Relaxed structures: Fm-3m CdF2(111) on Cm AlGa3N4(010) [wurtzite (11-20)]

9 cells of CdF2(111) on 2 of AlGa3N4(010), with [1-10] along [001]; the film is strained by +4.0% and −4.0% in the plane and +0.4% along its normal. The learned potential PET-MAD placed the film on the substrate, for up to three pairs of terminations. DFT then relaxed up to 6 Å on each side of the interface, with the rest of the substrate held and the rest of the film rigid, and the same atoms of each slab alone.

The interface (24 Al, 54 Cd, 108 F, 72 Ga and 96 N atoms), relaxed in r2SCAN+rVV10:
354
Lattice="-10.9508 0 0 -5.4764 -10.2742 0 0 0 50.4" pbc="T T F"
N -15.55 -9.629 7.077
N -10.075 -9.629 7.077
N -10.048 -4.421 7.12
N -4.573 -4.421 7.12
N -8.239 -1.91 7.133
N -2.764 -1.91 7.133
N -13.671 -7.058 7.186
N -8.196 -7.058 7.186
Ga -9.869 -7.825 7.342
Ga -4.394 -7.825 7.342
Ga -8.414 -5.245 7.327
Ga -2.938 -5.245 7.327
Ga -8.394 -0.103 7.33
Ga -2.919 -0.103 7.33
Al -9.859 -2.663 7.361
Al -4.383 -2.663 7.361
Ga -10.977 -10.272 8.646
Ga -5.502 -10.272 8.646
Ga -10.965 -5.12 8.646
Ga -5.49 -5.12 8.646
N -12.781 -9.584 8.686
N -7.306 -9.584 8.686
Al -12.762 -7.685 8.678
Al -7.287 -7.685 8.678
N -10.992 -7.071 8.696
N -5.516 -7.071 8.696
N -12.778 -4.493 8.688
N -7.302 -4.493 8.688
Ga -7.282 -2.554 8.657
Ga -1.807 -2.554 8.657
N -10.915 -1.951 8.711
N -5.44 -1.951 8.711
Ga -13.69 -10.26 10.303
Ga -8.214 -10.26 10.303
N -15.528 -9.641 10.267
N -10.052 -9.641 10.267
Ga -10.033 -7.693 10.304
Ga -4.557 -7.693 10.304
N -13.644 -7.101 10.285
N -8.168 -7.101 10.285
Ga -8.221 -5.138 10.297
Ga -2.745 -5.138 10.297
N -10.043 -4.46 10.272
N -4.568 -4.46 10.272
Al -10.03 -2.558 10.303
Al -4.554 -2.558 10.303
N -8.238 -1.939 10.279
N -2.763 -1.939 10.279
N -12.769 -9.585 11.86
N -7.293 -9.585 11.86
Al -12.774 -7.687 11.86
Al -7.298 -7.687 11.86
N -10.986 -7.069 11.86
N -5.511 -7.069 11.86
Ga -10.942 -5.117 11.86
Ga -5.466 -5.117 11.86
N -12.775 -4.5 11.86
N -7.3 -4.5 11.86
Ga -7.299 -2.556 11.86
Ga -1.824 -2.556 11.86
N -10.91 -1.962 11.86
N -5.435 -1.962 11.86
Ga -5.476 -0.001 11.86
Ga 0 -0.001 11.86
Ga -13.68 -10.254 13.441
Ga -8.204 -10.254 13.441
N -15.513 -9.637 13.441
N -10.038 -9.637 13.441
Ga -10.037 -7.693 13.441
Ga -4.562 -7.693 13.441
N -13.648 -7.099 13.441
N -8.173 -7.099 13.441
Ga -8.214 -5.138 13.441
Ga -2.738 -5.138 13.441
N -10.03 -4.448 13.441
N -4.555 -4.448 13.441
Al -10.036 -2.55 13.441
Al -4.56 -2.55 13.441
N -8.248 -1.932 13.441
N -2.773 -1.932 13.441
N -12.769 -9.585 15.021
N -7.293 -9.585 15.021
Al -12.774 -7.687 15.021
Al -7.298 -7.687 15.021
N -10.986 -7.069 15.021
N -5.511 -7.069 15.021
Ga -10.942 -5.117 15.021
Ga -5.466 -5.117 15.021
N -12.775 -4.5 15.021
N -7.3 -4.5 15.021
Ga -7.299 -2.556 15.021
Ga -1.824 -2.556 15.021
N -10.91 -1.962 15.021
N -5.435 -1.962 15.021
Ga -5.476 -0.001 15.021
Ga 0 -0.001 15.021
Ga -13.68 -10.254 16.602
Ga -8.204 -10.254 16.602
N -15.513 -9.637 16.602
N -10.038 -9.637 16.602
Ga -10.037 -7.693 16.602
Ga -4.562 -7.693 16.602
N -13.648 -7.099 16.602
N -8.173 -7.099 16.602
Ga -8.214 -5.138 16.602
Ga -2.738 -5.138 16.602
N -10.03 -4.448 16.602
N -4.555 -4.448 16.602
Al -10.036 -2.55 16.602
Al -4.56 -2.55 16.602
N -8.248 -1.932 16.602
N -2.773 -1.932 16.602
N -12.769 -9.585 18.183
N -7.293 -9.585 18.183
Al -12.774 -7.687 18.183
Al -7.298 -7.687 18.183
N -10.986 -7.069 18.183
N -5.511 -7.069 18.183
Ga -10.942 -5.117 18.183
Ga -5.466 -5.117 18.183
N -12.775 -4.5 18.183
N -7.3 -4.5 18.183
Ga -7.299 -2.556 18.183
Ga -1.824 -2.556 18.183
N -10.91 -1.962 18.183
N -5.435 -1.962 18.183
Ga -5.476 -0.001 18.183
Ga 0 -0.001 18.183
N -8.259 -1.926 19.739
N -2.779 -1.924 19.741
Ga -13.679 -10.251 19.763
Ga -8.204 -10.248 19.763
N -15.511 -9.636 19.764
N -10.036 -9.628 19.763
Ga -10.04 -7.685 19.779
Ga -4.562 -7.694 19.775
N -13.651 -7.096 19.758
N -8.178 -7.093 19.752
Ga -13.686 -5.138 19.765
Ga -8.218 -5.136 19.768
N -10.035 -4.45 19.77
N -4.553 -4.45 19.75
Al -10.042 -2.548 19.771
Al -4.565 -2.548 19.758
Ga -16.421 -10.268 21.343
Ga -10.952 -10.263 21.335
N -12.771 -9.59 21.346
N -7.288 -9.584 21.341
Al -12.771 -7.69 21.328
Al -7.295 -7.683 21.318
Ga -10.942 -5.113 21.349
Ga -5.479 -5.131 21.304
N -12.775 -4.498 21.349
Ga -7.319 -2.559 21.299
Ga -1.826 -2.554 21.296
N -5.461 -1.95 21.325
N -10.978 -7.066 21.382
N -5.496 -7.081 21.373
N -7.312 -4.503 21.356
N -10.919 -1.957 21.357
N -2.833 -1.905 22.823
Ga -13.679 -10.264 22.949
Ga -8.202 -10.24 22.936
N -15.501 -9.634 22.942
N -10.013 -9.6 22.924
N -13.637 -7.102 22.901
N -8.184 -7.081 22.875
Ga -2.748 -5.155 22.939
N -4.546 -4.454 22.853
N -10.028 -4.438 22.94
Al -4.583 -2.564 22.902
N -8.28 -1.931 22.863
Ga -10.028 -7.657 23.009
Ga -4.546 -7.69 23.017
Ga -8.219 -5.132 22.99
Al -10.062 -2.544 22.985
Al -7.209 -7.712 24.331
Ga -5.554 -5.164 24.305
Ga -7.219 -2.669 24.276
Ga -1.866 -2.61 24.277
Al -12.671 -7.733 24.387
Ga -11.015 -5.087 24.435
Ga -5.505 -0.09 24.361
Ga -0.079 -0.082 24.399
N -12.695 -9.572 24.454
N -7.261 -9.544 24.475
N -12.808 -4.482 24.513
N -11.064 -1.96 24.5
N -5.472 -1.973 24.454
N -10.972 -6.994 24.615
N -5.521 -7.037 24.584
N -7.312 -4.518 24.576
F -8.344 -1.939 25.612
F -13.701 -7.27 25.71
F -8.145 -7.236 25.742
F -4.513 -4.447 25.706
F -2.776 -1.714 25.721
F -15.498 -9.961 25.968
F -10.307 -9.984 26.092
F -10.278 -4.337 26.053
Cd -13.086 -10.262 26.495
Cd -8.041 -9.728 26.527
Cd -13.493 -5.182 26.537
Cd -4.815 -2.423 26.672
Cd -10.208 -6.961 26.8
Cd -6.512 -6.087 26.93
Cd -11.548 -2.331 26.868
Cd -15.291 -8.16 27.15
Cd -8.355 -3.431 27.189
F -6.264 -4.035 27.547
F -6.49 -8.315 27.622
F -2.53 -3.309 27.593
F -4.348 -6.05 27.688
F -11.773 -5.785 27.737
F -8.539 -5.554 27.717
F -6.691 -1.518 27.666
F -13.235 -8.579 27.829
F -9.684 -1.738 27.825
F -9.249 -8.575 27.997
F -1.771 -0.713 28.143
F -4.506 -2.547 28.934
F -15.404 -9.531 29.031
F -11.571 -3.076 29.183
F -6.367 -6.352 29.311
F -8.107 -3.138 29.42
F -11.711 -9.903 29.498
F -9.968 -6.492 29.53
F -13.607 -6.417 29.529
Cd -2.55 -1.987 29.9
Cd -6.255 -8.721 30.007
Cd -11.774 -5.298 30.027
Cd -4.479 -5.34 30.036
Cd -6.285 -1.812 30.014
Cd -13.541 -8.683 30.091
Cd -9.997 -8.698 30.107
Cd -8.156 -5.334 30.106
Cd -9.928 -1.878 30.082
F -4.14 -0.617 30.749
F -0.823 -0.649 30.727
F -8.05 -7.76 30.786
F -6.147 -4.076 30.807
F -2.704 -4.057 30.753
F -8.192 -0.703 30.805
F -11.778 -7.569 30.926
F -4.52 -7.581 30.864
F -9.956 -4.142 30.893
F -13.567 -8.792 32.37
F -9.917 -8.792 32.37
F -6.267 -8.792 32.37
F -11.742 -5.368 32.37
F -8.091 -5.368 32.37
F -4.441 -5.368 32.37
F -9.916 -1.943 32.37
F -6.266 -1.943 32.37
F -2.616 -1.943 32.37
Cd -11.742 -7.635 33.154
Cd -8.092 -7.635 33.154
Cd -4.442 -7.635 33.154
Cd -9.917 -4.21 33.154
Cd -6.267 -4.21 33.154
Cd -2.617 -4.21 33.154
Cd -8.092 -0.785 33.154
Cd -4.441 -0.785 33.154
Cd -0.791 -0.785 33.154
F -15.393 -9.902 33.938
F -11.743 -9.902 33.938
F -8.093 -9.902 33.938
F -13.568 -6.477 33.938
F -9.918 -6.477 33.938
F -6.267 -6.477 33.938
F -11.742 -3.052 33.938
F -8.092 -3.052 33.938
F -4.442 -3.052 33.938
F -11.742 -7.651 35.488
F -8.092 -7.651 35.488
F -4.441 -7.651 35.488
F -9.916 -4.226 35.488
F -6.266 -4.226 35.488
F -2.616 -4.226 35.488
F -8.091 -0.801 35.488
F -4.441 -0.801 35.488
F -0.79 -0.801 35.488
Cd -15.393 -9.918 36.272
Cd -11.743 -9.918 36.272
Cd -8.092 -9.918 36.272
Cd -13.568 -6.493 36.272
Cd -9.917 -6.493 36.272
Cd -6.267 -6.493 36.272
Cd -11.742 -3.068 36.272
Cd -8.092 -3.068 36.272
Cd -4.441 -3.068 36.272
F -13.568 -8.76 37.055
F -9.918 -8.76 37.055
F -6.268 -8.76 37.055
F -11.743 -5.335 37.055
F -8.092 -5.335 37.055
F -4.442 -5.335 37.055
F -9.917 -1.911 37.055
F -6.267 -1.911 37.055
F -2.617 -1.911 37.055
F -15.392 -9.992 38.591
F -11.742 -9.992 38.591
F -8.091 -9.992 38.591
F -13.566 -6.567 38.591
F -9.916 -6.567 38.591
F -6.266 -6.567 38.591
F -11.741 -3.142 38.591
F -8.091 -3.142 38.591
F -4.44 -3.142 38.591
Cd -13.567 -8.852 39.377
Cd -9.916 -8.852 39.377
Cd -6.266 -8.852 39.377
Cd -11.741 -5.428 39.377
Cd -8.091 -5.428 39.377
Cd -4.441 -5.428 39.377
Cd -9.916 -2.003 39.377
Cd -6.266 -2.003 39.377
Cd -2.615 -2.003 39.377
F -11.742 -7.709 40.145
F -8.092 -7.709 40.145
F -4.442 -7.709 40.145
F -9.917 -4.284 40.145
F -6.266 -4.284 40.145
F -2.616 -4.284 40.145
F -8.091 -0.859 40.145
F -4.441 -0.859 40.145
F -0.791 -0.859 40.145
F -13.562 -8.932 41.687
F -9.912 -8.932 41.687
F -6.261 -8.932 41.687
F -11.736 -5.507 41.687
F -8.086 -5.507 41.687
F -4.436 -5.507 41.687
F -9.911 -2.082 41.687
F -6.261 -2.082 41.687
F -2.61 -2.082 41.687
Cd -11.737 -7.786 42.486
Cd -8.087 -7.786 42.486
Cd -4.437 -7.786 42.486
Cd -9.912 -4.361 42.486
Cd -6.261 -4.361 42.486
Cd -2.611 -4.361 42.486
Cd -8.086 -0.936 42.486
Cd -4.436 -0.936 42.486
Cd -0.786 -0.936 42.486
F -15.389 -10.127 43.282
F -11.739 -10.127 43.282
F -8.089 -10.127 43.282
F -13.564 -6.702 43.282
F -9.913 -6.702 43.282
F -6.263 -6.702 43.282
F -11.738 -3.278 43.282
F -8.088 -3.278 43.282
F -4.438 -3.278 43.282

The strained slab of Fm-3m CdF2(111) alone (54 Cd and 108 F atoms), relaxed in r2SCAN+rVV10:
162
Lattice="-10.9508 0 0 -5.4764 -10.2742 0 0 0 30.24" pbc="T T F"
F -11.747 -7.4 6.564
F -8.097 -7.401 6.567
F -4.446 -7.401 6.565
F -9.921 -3.975 6.566
F -6.271 -3.977 6.565
F -2.621 -3.975 6.564
F -8.097 -0.55 6.565
F -4.445 -0.551 6.565
F -0.797 -0.55 6.564
Cd -15.398 -9.745 7.361
Cd -11.747 -9.745 7.361
Cd -8.098 -9.745 7.362
Cd -13.572 -6.321 7.361
Cd -9.922 -6.321 7.361
Cd -6.272 -6.322 7.361
Cd -11.746 -2.896 7.361
Cd -8.095 -2.897 7.361
Cd -4.447 -2.896 7.361
F -13.573 -8.591 8.137
F -9.922 -8.591 8.137
F -6.272 -8.592 8.137
F -11.747 -5.167 8.137
F -8.097 -5.167 8.137
F -4.447 -5.167 8.137
F -9.921 -1.742 8.136
F -6.271 -1.741 8.137
F -2.621 -1.741 8.137
F -15.397 -9.823 9.681
F -11.746 -9.822 9.682
F -8.097 -9.823 9.683
F -13.572 -6.399 9.682
F -9.922 -6.399 9.682
F -6.272 -6.398 9.682
F -11.748 -2.973 9.681
F -8.097 -2.975 9.683
F -4.447 -2.974 9.682
Cd -13.572 -8.68 10.462
Cd -9.922 -8.68 10.462
Cd -6.271 -8.679 10.462
Cd -11.747 -5.255 10.462
Cd -8.097 -5.256 10.462
Cd -4.447 -5.255 10.462
Cd -9.923 -1.83 10.461
Cd -6.272 -1.83 10.462
Cd -2.622 -1.83 10.462
F -11.747 -7.537 11.241
F -8.097 -7.536 11.241
F -4.446 -7.536 11.241
F -9.921 -4.111 11.241
F -6.272 -4.111 11.241
F -2.622 -4.111 11.242
F -8.098 -0.687 11.242
F -4.447 -0.685 11.241
F -0.796 -0.686 11.241
F -13.573 -8.77 12.778
F -9.922 -8.77 12.778
F -6.272 -8.77 12.778
F -11.747 -5.345 12.778
F -8.097 -5.345 12.778
F -4.447 -5.345 12.778
F -9.922 -1.921 12.778
F -6.271 -1.921 12.778
F -2.621 -1.921 12.778
Cd -11.748 -7.612 13.562
Cd -8.098 -7.612 13.562
Cd -4.447 -7.612 13.562
Cd -9.922 -4.187 13.562
Cd -6.272 -4.187 13.562
Cd -2.622 -4.187 13.562
Cd -8.097 -0.763 13.562
Cd -4.447 -0.763 13.562
Cd -0.796 -0.763 13.562
F -15.399 -9.879 14.345
F -11.749 -9.879 14.345
F -8.098 -9.879 14.345
F -13.573 -6.455 14.345
F -9.923 -6.455 14.345
F -6.273 -6.455 14.345
F -11.748 -3.03 14.345
F -8.098 -3.03 14.345
F -4.448 -3.03 14.345
F -11.747 -7.628 15.895
F -8.097 -7.628 15.895
F -4.447 -7.628 15.895
F -9.922 -4.204 15.895
F -6.272 -4.204 15.895
F -2.621 -4.204 15.895
F -8.096 -0.779 15.895
F -4.446 -0.779 15.895
F -0.796 -0.779 15.895
Cd -15.399 -9.895 16.68
Cd -11.748 -9.895 16.68
Cd -8.098 -9.895 16.68
Cd -13.573 -6.471 16.68
Cd -9.923 -6.471 16.68
Cd -6.272 -6.471 16.68
Cd -11.748 -3.046 16.68
Cd -8.097 -3.046 16.68
Cd -4.447 -3.046 16.68
F -13.574 -8.738 17.463
F -9.923 -8.738 17.463
F -6.273 -8.738 17.463
F -11.748 -5.313 17.463
F -8.098 -5.313 17.463
F -4.448 -5.313 17.463
F -9.923 -1.888 17.463
F -6.272 -1.888 17.463
F -2.622 -1.888 17.463
F -15.397 -9.969 18.998
F -11.747 -9.969 18.998
F -8.097 -9.969 18.998
F -13.572 -6.545 18.998
F -9.922 -6.545 18.998
F -6.271 -6.545 18.998
F -11.747 -3.12 18.998
F -8.096 -3.12 18.998
F -4.446 -3.12 18.998
Cd -13.572 -8.83 19.785
Cd -9.922 -8.83 19.785
Cd -6.272 -8.83 19.785
Cd -11.747 -5.405 19.785
Cd -8.097 -5.405 19.785
Cd -4.446 -5.405 19.785
Cd -9.921 -1.981 19.785
Cd -6.271 -1.981 19.785
Cd -2.621 -1.981 19.785
F -11.748 -7.686 20.553
F -8.097 -7.686 20.553
F -4.447 -7.686 20.553
F -9.922 -4.262 20.553
F -6.272 -4.262 20.553
F -2.622 -4.262 20.553
F -8.097 -0.837 20.553
F -4.446 -0.837 20.553
F -0.796 -0.837 20.553
F -13.567 -8.909 22.095
F -9.917 -8.909 22.095
F -6.267 -8.909 22.095
F -11.742 -5.485 22.095
F -8.092 -5.485 22.095
F -4.441 -5.485 22.095
F -9.916 -2.06 22.095
F -6.266 -2.06 22.095
F -2.616 -2.06 22.095
Cd -11.743 -7.763 22.894
Cd -8.092 -7.763 22.894
Cd -4.442 -7.763 22.894
Cd -9.917 -4.338 22.894
Cd -6.267 -4.338 22.894
Cd -2.617 -4.338 22.894
Cd -8.092 -0.914 22.894
Cd -4.441 -0.914 22.894
Cd -0.791 -0.914 22.894
F -15.395 -10.105 23.69
F -11.744 -10.105 23.69
F -8.094 -10.105 23.69
F -13.569 -6.68 23.69
F -9.919 -6.68 23.69
F -6.269 -6.68 23.69
F -11.744 -3.255 23.69
F -8.094 -3.255 23.69
F -4.443 -3.255 23.69
